Relaxed point defects in Cu2InGaTe2Se2 (C2)

Each is one defect in a periodic cell, named by the atoms that it adds and removes. Nearby atoms may have rearranged, and its site needn't be the most stable one. Unless it was free, the lattice is the bulk crystal's, which may come from another functional.

One interstitial O atom (Cu12Ga6In6OSe12Te12), loosely relaxed in HSE06:
49
Lattice="4.1806 -5.8718 8.353 4.1806 5.8718 8.353 -8.3229 0 8.346" pbc="T T T"
In 0.027 0.013 4.166
Cu 2.139 3.208 6.207
Se 0.083 -1.426 6.348
Ga 2.13 -2.772 6.354
In -4.178 -0.058 8.234
Te 1.949 1.662 8.249
Cu 0.015 -0.037 8.337
Te -1.95 1.586 8.404
Te 2.25 -4.256 8.468
Se 0.003 -1.419 10.336
Se 4.202 4.427 10.343
Ga -2.072 -2.752 10.366
Cu 2.178 -2.582 10.41
Ga 2.131 3.112 10.394
Se 0.071 4.447 10.45
Se -4.142 -1.447 10.459
Se 4.312 -1.369 10.455
Cu -1.971 3.081 10.485
Cu 0.1 -5.744 12.274
Te 2.054 -4.144 12.43
Cu -4.192 -0.092 12.447
Te -1.906 -4.207 12.496
Cu 4.142 -0.117 12.519
In 0.049 0.007 12.529
Te -6.068 1.628 12.538
Te 2.272 1.625 12.517
Te -2.205 1.574 12.551
Te 6.102 1.56 12.663
Se 0.172 4.654 14.261
Ga -1.872 3.338 14.405
Se -4.14 -1.453 14.462
Se 4.179 -1.448 14.525
Cu 2.136 3.222 14.529
Ga 2.137 -2.803 14.641
Cu -2.016 -2.701 14.577
Se 0.099 -1.447 14.705
Se -4.04 4.458 14.678
O -1.323 2.781 16.037
Te -2.186 -4.248 16.613
In -4.16 0.05 16.577
Te 1.902 1.661 16.577
In 4.152 0.071 16.653
Cu -4.131 5.819 16.685
Cu 0.105 -0.206 16.782
Te -1.828 1.354 17.217
Ga -2.01 -2.796 18.749
Se 0.1 -1.545 18.786
Cu -2.077 3.149 19.044
In 0.057 0.03 20.873

One interstitial O atom (Cu12Ga6In6OSe12Te12, charge -1, atomic moments summing to 0.9 μB), loosely relaxed in HSE06:
49
Lattice="4.1806 -5.8718 8.353 4.1806 5.8718 8.353 -8.3229 0 8.346" pbc="T T T"
In -0.027 0.019 4.205
Ga 2.096 -2.779 6.195
Cu 2.003 3.175 6.196
Se 0.063 -1.415 6.385
Te 2.377 -4.332 8.3
Cu -7.959 -0.124 8.251
In -4.396 -0.086 8.321
Te 1.911 1.677 8.293
Cu -0.057 0.009 8.361
In 4.096 0.016 8.354
Te -2.058 1.594 8.383
Cu 2.12 -2.753 10.333
Se 0.056 -1.422 10.327
Ga -1.997 -2.74 10.42
Se 4.031 4.469 10.395
Cu -2.115 3.063 10.488
Ga 2.015 3.138 10.451
Se -0.042 4.444 10.475
Se -3.971 -1.355 10.606
Se 4.169 -1.394 10.552
Te 6.12 1.803 12.277
Cu 0.029 5.838 12.442
Te 1.958 -4.213 12.454
Cu 4.225 0.049 12.49
Cu -4.044 0.083 12.542
In -0.077 0.11 12.467
Te -6.098 1.617 12.508
Te 2.221 1.631 12.538
Te -1.898 -4.222 12.55
Te -2.182 1.803 12.711
Se 0.117 4.483 14.426
Cu -2.074 -2.539 14.483
Se -4.226 -1.376 14.489
Se 4.136 -1.391 14.477
Se -4.259 4.494 14.547
Ga 2.095 -2.78 14.615
Se 0.09 -1.391 14.613
Cu 2.156 3.18 14.584
Ga -2.032 3.475 15.077
Te -2.179 -3.982 16.584
Te 1.996 1.643 16.645
Cu 0.141 -0.14 16.663
In 4.235 0.036 16.672
Te -1.874 1.407 16.708
O -2.058 4.53 16.723
Cu -1.958 3.361 18.406
Se 0.022 -1.437 18.699
Ga -2.082 -2.688 18.789
In -0.005 0.117 20.783

One interstitial O atom (Cu12Ga6In6OSe12Te12, charge -2), loosely relaxed in HSE06:
49
Lattice="4.1806 -5.8718 8.353 4.1806 5.8718 8.353 -8.3229 0 8.346" pbc="T T T"
In -0.025 0.005 4.183
Ga 2.074 -2.807 6.223
Cu 2.012 3.167 6.181
Se 0.061 -1.409 6.38
Te 2.356 -4.319 8.325
In -4.408 -0.106 8.294
In 4.12 -0.003 8.334
Te 1.917 1.666 8.287
Cu -0.064 0.018 8.361
Te -2.077 1.595 8.386
Cu 2.125 -2.734 10.344
Se 0.059 -1.412 10.333
Ga -2.004 -2.723 10.43
Ga 2.028 3.139 10.437
Se 4.043 4.457 10.381
Cu -2.113 3.072 10.491
Se -0.034 4.444 10.459
Se -3.964 -1.355 10.601
Se 4.176 -1.387 10.552
Te 6.115 1.793 12.323
Te 1.974 -4.206 12.45
Cu 4.244 0.037 12.511
Cu -4.039 0.08 12.533
In -0.081 0.114 12.478
Te -6.108 1.613 12.491
Te 2.234 1.62 12.523
Te -1.902 -4.226 12.552
Te -2.193 1.814 12.711
Se 0.163 4.476 14.381
Cu -2.091 -2.55 14.498
Se -4.251 -1.391 14.475
Se 4.126 -1.407 14.488
Ga 2.087 -2.785 14.622
Se 0.086 -1.392 14.618
Cu 2.178 3.158 14.578
Se -4.262 4.486 14.552
Ga -2.006 3.491 15.076
Te -2.193 -3.982 16.598
O -1.985 4.554 16.643
Cu -3.788 5.72 16.644
Cu 0.097 -0.135 16.668
In 4.223 0.058 16.664
Te -1.898 1.419 16.728
Te 1.972 1.649 16.654
Cu -1.995 3.377 18.433
Se 0.029 -1.417 18.718
Ga -2.068 -2.674 18.773
Cu 4.219 -0.022 20.775
In -0.028 0.117 20.823
